Relaxed structures: MnPd11

Biaxial strain was applied to MnPd11 in the (001) plane. Positive strain is tensile. The atoms and the rest of the lattice relaxed, so that the only stress is the imposed one.

MnPd11 (Immm), -1.6% biaxial strain in the (001) plane, spin-polarized, not the ground state, relaxed in PBEsol:
{"group": "Immm", "cell": {"a": 3.803, "b": 7.622, "c": 11.865}, "sites": [["Mn", "2a", 0, 0, 0], ["Pd", "2d", 0, 0.5, 0], ["Pd", "4h", 0, 0.257, 0.5], ["Pd", "4i", 0, 0, 0.3356], ["Pd", "4j", 0, 0.5, 0.3343], ["Pd", "8l", 0, 0.2476, 0.1659]]}

MnPd11 (Immm), -0.8% biaxial strain in the (001) plane, spin-polarized, not the ground state, relaxed in PBEsol:
{"group": "Immm", "cell": {"a": 3.834, "b": 7.684, "c": 11.731}, "sites": [["Mn", "2a", 0, 0, 0], ["Pd", "2d", 0, 0.5, 0], ["Pd", "4h", 0, 0.2564, 0.5], ["Pd", "4i", 0, 0, 0.3357], ["Pd", "4j", 0, 0.5, 0.3345], ["Pd", "8l", 0, 0.2474, 0.1658]]}

MnPd11 (Immm), +0.8% biaxial strain in the (001) plane, spin-polarized, not the ground state, relaxed in PBEsol:
{"group": "Immm", "cell": {"a": 3.896, "b": 7.808, "c": 11.466}, "sites": [["Mn", "2a", 0, 0, 0], ["Pd", "2d", 0, 0.5, 0], ["Pd", "4h", 0, 0.2552, 0.5], ["Pd", "4i", 0, 0, 0.3357], ["Pd", "4j", 0, 0.5, 0.3347], ["Pd", "8l", 0, 0.2469, 0.1658]]}

MnPd11 (Immm), +1.6% biaxial strain in the (001) plane, spin-polarized, not the ground state, relaxed in PBEsol:
{"group": "Immm", "cell": {"a": 3.927, "b": 7.87, "c": 11.334}, "sites": [["Mn", "2a", 0, 0, 0], ["Pd", "2d", 0, 0.5, 0], ["Pd", "4h", 0, 0.2546, 0.5], ["Pd", "4i", 0, 0, 0.3357], ["Pd", "4j", 0, 0.5, 0.3348], ["Pd", "8l", 0, 0.2467, 0.1657]]}

MnPd11 (Immm), +1.6% biaxial strain in the (001) plane, other dimensions held, spin-polarized, not the ground state, relaxed in PBEsol:
{"group": "Immm", "cell": {"a": 3.927, "b": 7.87, "c": 11.599}, "sites": [["Mn", "2a", 0, 0, 0], ["Pd", "2d", 0, 0.5, 0], ["Pd", "4h", 0, 0.2552, 0.5], ["Pd", "4i", 0, 0, 0.3358], ["Pd", "4j", 0, 0.5, 0.3347], ["Pd", "8l", 0, 0.2471, 0.1658]]}
